Relaxed crystal structures

Bi2Sb3P3 (P4/mmm), relaxed in r2SCAN+rVV10:
{"group": "P4/mmm", "cell": {"a": 4.134, "c": 11.852}, "sites": [["Bi", "1a", 0, 0, 0], ["Bi", "1d", 0.5, 0.5, 0.5], ["Sb", "1b", 0, 0, 0.5], ["Sb", "2g", 0, 0, 0.2501], ["P", "1c", 0.5, 0.5, 0], ["P", "2h", 0.5, 0.5, 0.2295]]}

Bi2Sb3P3 (R3m), relaxed in r2SCAN+rVV10:
{"group": "R3m", "cell": {"a": 4.087, "c": 43.566}, "sites": [["Bi", "3a", 0, 0, 0], ["P", "3a", 0, 0, 0.365], ["Sb", "3a", 0, 0, 0.7443], ["P", "3a", 0, 0, 0.1067], ["Bi", "3a", 0, 0, 0.491], ["P", "3a", 0, 0, 0.8561], ["Sb", "3a", 0, 0, 0.2361], ["Sb", "3a", 0, 0, 0.6067]]}

Bi2Sb3P3 (P-1), relaxed in r2SCAN+rVV10:
{"group": "P-1", "cell": {"a": 4.361, "b": 19.393, "c": 21.7, "alpha": 89.72, "beta": 88.95, "gamma": 86.68}, "sites": [["P", "2i", 0.0739, 0.0008, 0.05], ["P", "2i", 0.0751, 0.1685, 0.0505], ["P", "2i", 0.0731, 0.3345, 0.0521], ["P", "2i", 0.0779, 0.5021, 0.0496], ["P", "2i", 0.0732, 0.6683, 0.0478], ["P", "2i", 0.0779, 0.8353, 0.049], ["P", "2i", 0.4127, 0.081, 0.0516], ["P", "2i", 0.4178, 0.2479, 0.048], ["P", "2i", 0.4134, 0.4144, 0.0497], ["P", "2i", 0.417, 0.5819, 0.05], ["P", "2i", 0.4159, 0.7479, 0.0518], ["P", "2i", 0.4186, 0.9151, 0.048], ["Sb", "2i", 0.9684, 0.0661, 0.4497], ["Sb", "2i", 0.3595, 0.269, 0.4491], ["Sb", "2i", 0.764, 0.4649, 0.4482], ["Sb", "2i", 0.1614, 0.6684, 0.4484], ["Sb", "2i", 0.5694, 0.8636, 0.4473], ["Bi", "2i", 0.8931, 0.1993, 0.378], ["Sb", "2i", 0.2953, 0.399, 0.3802], ["Bi", "2i", 0.6945, 0.5987, 0.377], ["Sb", "2i", 0.099, 0.798, 0.379], ["Bi", "2i", 0.4992, -0.0017, 0.3773], ["Sb", "2i", 0.8126, 0.3337, 0.2729], ["Sb", "2i", 0.2214, 0.5297, 0.2696], ["Sb", "2i", 0.629, 0.7316, 0.2724], ["Sb", "2i", 0.0307, 0.931, 0.2661], ["Sb", "2i", 0.4161, 0.1319, 0.269], ["Bi", "2i", 0.7521, 0.4631, 0.1966], ["Bi", "2i", 0.1597, 0.664, 0.1999], ["Bi", "2i", 0.5625, 0.8611, 0.1955], ["Bi", "2i", 0.9499, 0.0652, 0.1956], ["Bi", "2i", 0.3437, 0.2665, 0.2002]]}

Bi2Sb3P3 (P-1), relaxed in r2SCAN+rVV10:
{"group": "P-1", "cell": {"a": 4.43, "b": 6.549, "c": 61.611, "alpha": 92.79, "beta": 90.8, "gamma": 89.82}, "sites": [["P", "2i", 0.0868, 0.0082, 0.0173], ["P", "2i", 0.087, 0.5081, 0.0173], ["P", "2i", 0.4203, 0.2576, 0.0173], ["P", "2i", 0.4201, 0.7577, 0.0173], ["P", "2i", 0.9456, 0.2809, 0.07], ["P", "2i", 0.9456, 0.7812, 0.0698], ["P", "2i", 0.6125, 0.0315, 0.0697], ["P", "2i", 0.6133, 0.5313, 0.0692], ["P", "2i", 0.1202, 0.2981, 0.1047], ["P", "2i", 0.1214, 0.7968, 0.1045], ["P", "2i", 0.4544, 0.0471, 0.1044], ["P", "2i", 0.4556, 0.5463, 0.1039], ["Sb", "2i", 0.2513, 0.0209, 0.4831], ["Sb", "2i", 0.246, 0.4591, 0.4833], ["Sb", "2i", 0.7399, 0.5012, 0.4465], ["Sb", "2i", 0.7344, 0.9363, 0.4466], ["Sb", "2i", 0.2357, 0.9779, 0.4123], ["Sb", "2i", 0.2313, 0.418, 0.4128], ["Bi", "2i", 0.7267, 0.4604, 0.3754], ["Sb", "2i", 0.7217, 0.9037, 0.3768], ["Bi", "2i", 0.2194, 0.9344, 0.3394], ["Sb", "2i", 0.2161, 0.3863, 0.339], ["Bi", "2i", 0.7133, 0.4243, 0.3035], ["Sb", "2i", 0.7095, 0.8657, 0.3039], ["Bi", "2i", 0.2047, 0.8961, 0.2646], ["Sb", "2i", 0.2006, 0.3502, 0.2648], ["Bi", "2i", 0.6973, 0.3891, 0.2311], ["Sb", "2i", 0.6964, 0.8321, 0.2307], ["Bi", "2i", 0.192, 0.8582, 0.1889], ["Sb", "2i", 0.186, 0.3147, 0.1894], ["Bi", "2i", 0.6811, 0.347, 0.157], ["Bi", "2i", 0.6836, 0.8035, 0.1546]]}

Bi2Sb3P3 (P-1), relaxed in r2SCAN+rVV10:
{"group": "P-1", "cell": {"a": 4.349, "b": 9.799, "c": 42.475, "alpha": 87.99, "beta": 89.16, "gamma": 89.89}, "sites": [["P", "2i", 0.9117, 0.0775, 0.0372], ["P", "2i", 0.9106, 0.4112, 0.0376], ["P", "2i", 0.9116, 0.744, 0.0382], ["P", "2i", 0.5726, 0.2445, 0.0379], ["P", "2i", 0.5715, 0.578, 0.0383], ["P", "2i", 0.5732, 0.9112, 0.0377], ["P", "2i", 0.0618, 0.0702, 0.0881], ["P", "2i", 0.0634, 0.4033, 0.0882], ["P", "2i", 0.0649, 0.7372, 0.0887], ["P", "2i", 0.4025, 0.2363, 0.0884], ["P", "2i", 0.4041, 0.5696, 0.0889], ["P", "2i", 0.4042, 0.9039, 0.0882], ["Sb", "2i", 0.0033, 0.9744, 0.4643], ["Sb", "2i", 0.0035, 0.4743, 0.4645], ["Sb", "2i", 0.5053, 0.2782, 0.4646], ["Sb", "2i", 0.5054, 0.7784, 0.4642], ["Bi", "2i", 1.0138, 0.0301, 0.3889], ["Bi", "2i", 1.0132, 0.5302, 0.3886], ["Sb", "2i", 0.5114, 0.236, 0.3895], ["Sb", "2i", 0.5112, 0.7362, 0.3889], ["Sb", "2i", 1.0207, 0.9903, 0.3158], ["Sb", "2i", 1.0214, 0.4906, 0.3158], ["Bi", "2i", 0.5235, 0.2866, 0.3165], ["Bi", "2i", 0.5233, 0.7864, 0.3159], ["Bi", "2i", 1.035, 0.039, 0.2389], ["Bi", "2i", 1.0348, 0.5403, 0.2381], ["Sb", "2i", 0.5318, 0.2467, 0.2389], ["Sb", "2i", 0.5324, 0.7476, 0.2375], ["Sb", "2i", 1.0425, 1.0079, 0.1678], ["Sb", "2i", 1.0399, 0.5032, 0.1674], ["Bi", "2i", 0.5427, 0.2994, 0.1685], ["Bi", "2i", 0.5456, 0.8043, 0.1669]]}

Bi2Sb3P3 (C2/m), relaxed in r2SCAN+rVV10:
{"group": "C2/m", "cell": {"a": 12.219, "b": 15.89, "c": 4.806, "beta": 97.8}, "sites": [["P", "4i", 0.0856, 0, 0.1365], ["P", "8j", 0.0874, 0.1021, 0.4506], ["Sb", "8j", 0.1148, 0.2215, 0.1057], ["Bi", "8j", 0.1252, 0.3649, 0.5017], ["Sb", "4i", 0.1175, 0.5, 0.071]]}

Bi2Sb3P3 (P1), relaxed in r2SCAN+rVV10:
{"group": "P1", "cell": {"a": 4.35, "b": 9.804, "c": 42.524, "alpha": 89.17, "beta": 90.01, "gamma": 90.07}, "sites": [["P", "1a", 0.9117, 0.0775, 0.0372], ["P", "1a", 0.9133, 0.4113, 0.0385], ["P", "1a", 0.912, 0.744, 0.0388], ["P", "1a", 0.5748, 0.2441, 0.0383], ["P", "1a", 0.5732, 0.5772, 0.0392], ["P", "1a", 0.5728, 0.9104, 0.0388], ["P", "1a", 0.071, 0.0746, 0.0878], ["P", "1a", 0.0726, 0.4063, 0.0889], ["P", "1a", 0.0733, 0.7415, 0.0891], ["P", "1a", 0.4129, 0.2401, 0.0888], ["P", "1a", 0.4117, 0.5739, 0.0897], ["P", "1a", 0.4127, 0.9089, 0.0893], ["P", "1a", 0.0735, 0.9159, 0.9631], ["P", "1a", 0.0722, 0.5821, 0.9628], ["P", "1a", 0.0722, 0.249, 0.9622], ["P", "1a", 0.4108, 0.7492, 0.9643], ["P", "1a", 0.4111, 0.4156, 0.963], ["P", "1a", 0.4122, 0.083, 0.9628], ["P", "1a", 0.9117, 0.9181, 0.9126], ["P", "1a", 0.9117, 0.5868, 0.9123], ["P", "1a", 0.9107, 0.2523, 0.9118], ["P", "1a", 0.5698, 0.7523, 0.9137], ["P", "1a", 0.5719, 0.4196, 0.9126], ["P", "1a", 0.5719, 0.0846, 0.9124], ["Sb", "1a", -0.0042, 0.0659, 0.1666], ["Sb", "1a", -0.0058, 0.571, 0.167], ["Sb", "1a", 0.4982, 0.2606, 0.1696], ["Sb", "1a", 0.4964, 0.7638, 0.1714], ["Bi", "1a", -0.003, 0.0149, 0.2376], ["Bi", "1a", -0.0045, 0.5123, 0.2372], ["Sb", "1a", 0.4935, 0.3051, 0.2377], ["Sb", "1a", 0.4947, 0.8073, 0.2388], ["Sb", "1a", -0.0101, 1.05, 0.315], ["Sb", "1a", -0.0098, 0.5498, 0.3153], ["Bi", "1a", 0.4918, 0.2537, 0.3158], ["Bi", "1a", 0.4917, 0.7533, 0.3166], ["Bi", "1a", -0.0094, 0.0005, 0.3881], ["Bi", "1a", -0.0101, 0.5, 0.3879], ["Sb", "1a", 0.4884, 0.2942, 0.3885], ["Sb", "1a", 0.4889, 0.7946, 0.389], ["Sb", "1a", -0.0122, 1.0401, 0.4637], ["Sb", "1a", -0.0119, 0.5403, 0.4638], ["Bi", "1a", 0.4893, 0.2451, 0.4642], ["Bi", "1a", 0.4895, 0.745, 0.4646], ["Bi", "1a", 0.9897, -0.0093, 0.5373], ["Bi", "1a", 0.9893, 0.4903, 0.5369], ["Sb", "1a", 0.4881, 0.7858, 0.5379], ["Sb", "1a", 0.488, 0.2854, 0.5376], ["Sb", "1a", 0.9888, 1.0299, 0.613], ["Sb", "1a", 0.9893, 0.5302, 0.6126], ["Bi", "1a", 0.4909, 0.736, 0.6135], ["Bi", "1a", 0.4903, 0.2358, 0.6135], ["Bi", "1a", 0.9925, -0.0196, 0.6857], ["Bi", "1a", 0.9922, 0.4798, 0.6849], ["Sb", "1a", 0.4906, 0.7766, 0.6865], ["Sb", "1a", 0.4906, 0.2761, 0.6862], ["Sb", "1a", 0.9946, 1.022, 0.7639], ["Sb", "1a", 0.9953, 0.5237, 0.7626], ["Bi", "1a", 0.4976, 0.7312, 0.7637], ["Bi", "1a", 0.4965, 0.2291, 0.7645], ["Sb", "1a", 1, 0.9675, 0.832], ["Sb", "1a", 0.9966, 0.4732, 0.8301], ["Sb", "1a", 0.4976, 0.7726, 0.8347], ["Sb", "1a", 0.4944, 0.2797, 0.8347]]}

Bi2Sb3P3 (C2/c), relaxed in r2SCAN+rVV10:
{"group": "C2/c", "cell": {"a": 84.075, "b": 4.398, "c": 9.861, "beta": 93.58}, "sites": [["Bi", "8f", 0.0554, 0.0001, 0.4761], ["Bi", "8f", 0.0915, 0.4998, 0.2464], ["Bi", "8f", 0.1298, 0.4995, 0.0183], ["Bi", "8f", 0.166, 0.0005, 0.2899], ["Sb", "8f", 0.0167, 0, 0.2316], ["Sb", "8f", 0.0167, 0.5, 0.0376], ["Sb", "8f", 0.057, 0.4999, 0.7732], ["Sb", "8f", 0.09, 0.0001, 0.5416], ["Sb", "8f", 0.1314, 0.0001, 0.8154], ["Sb", "8f", 0.1644, 0.499, 0.0842], ["P", "8f", 0.2055, 0.3345, 0.893], ["P", "8f", 0.2055, 0.3297, 0.5593], ["P", "8f", 0.2056, 0.3335, 0.2257], ["P", "8f", 0.231, 0.1672, 0.2397], ["P", "8f", 0.231, 0.167, 0.573], ["P", "8f", 0.2309, 0.1677, 0.9062]]}

Bi2Sb3P3 (P-1), relaxed in r2SCAN+rVV10:
{"group": "P-1", "cell": {"a": 6.258, "b": 6.541, "c": 23.09, "alpha": 93.13, "beta": 96.94, "gamma": 87.7}, "sites": [["Bi", "2i", 0.0227, 0.4883, 0.0664], ["Bi", "2i", 0.1906, 0.562, 0.3474], ["Bi", "2i", 0.4097, 0.4711, 0.7935], ["Bi", "2i", 0.4367, 0.9349, 0.7954], ["Sb", "2i", 0.0321, 0.0332, 0.0624], ["Sb", "2i", 0.1055, 0.5896, 0.2186], ["Sb", "2i", 0.0606, 0.0267, 0.2155], ["Sb", "2i", 0.1563, 0.1031, 0.3398], ["Sb", "2i", 0.4888, 0.0096, 0.9245], ["Sb", "2i", 0.4599, 0.4509, 0.9224], ["P", "2i", 0.0323, 0.3661, 0.47], ["P", "2i", 0.037, 0.8694, 0.4688], ["P", "2i", 0.2434, 0.3961, 0.6441], ["P", "2i", 0.2502, 0.8889, 0.6448], ["P", "2i", 0.2896, 0.1293, 0.5829], ["P", "2i", 0.2947, 0.6287, 0.5816]]}

Bi2Sb3P3 (P-1), relaxed in r2SCAN+rVV10:
{"group": "P-1", "cell": {"a": 6.294, "b": 6.574, "c": 44.132, "alpha": 90.25, "beta": 89.7, "gamma": 90.17}, "sites": [["Sb", "2i", 0.7325, 0.0335, 0.0034], ["Sb", "2i", 0.7321, 0.4709, 0.0022], ["Sb", "2i", 0.7294, 0.9765, 0.0681], ["Bi", "2i", 0.7326, 0.5289, 0.0698], ["Bi", "2i", 0.2218, 0.0313, 0.0752], ["Sb", "2i", 0.2257, 0.4793, 0.0753], ["Bi", "2i", 0.7167, 0.0298, 0.1482], ["Sb", "2i", 0.7199, 0.4781, 0.1487], ["Sb", "2i", 0.2193, 0.9778, 0.1421], ["Bi", "2i", 0.2215, 0.5302, 0.1428], ["Sb", "2i", 0.715, 0.979, 0.2151], ["Bi", "2i", 0.7157, 0.5316, 0.2157], ["Bi", "2i", 0.2126, 0.0299, 0.2218], ["Sb", "2i", 0.2153, 0.4795, 0.2225], ["Bi", "2i", 0.7149, 0.0284, 0.2955], ["Sb", "2i", 0.7129, 0.4775, 0.2969], ["Sb", "2i", 0.2119, 0.9834, 0.2888], ["Bi", "2i", 0.209, 0.5319, 0.2896], ["Sb", "2i", 0.722, 0.9715, 0.3631], ["Sb", "2i", 0.7223, 0.5305, 0.3617], ["P", "2i", 0.3091, -0.0079, 0.3635], ["P", "2i", 0.3089, 0.5023, 0.3636], ["P", "2i", 0.2098, 0.2474, 0.3929], ["P", "2i", 0.2, 0.7482, 0.3938], ["P", "2i", 0.4626, 0.2497, 0.4285], ["P", "2i", 0.4566, 0.7486, 0.4289], ["P", "2i", 0.3575, 0.0012, 0.4592], ["P", "2i", 0.3568, 0.4983, 0.4594], ["P", "2i", 1.0026, -0.0003, 0.4514], ["P", "2i", 1.0024, 0.4976, 0.4515], ["P", "2i", 0.8846, 0.2489, 0.4806], ["P", "2i", 0.8861, 0.7494, 0.4803]]}
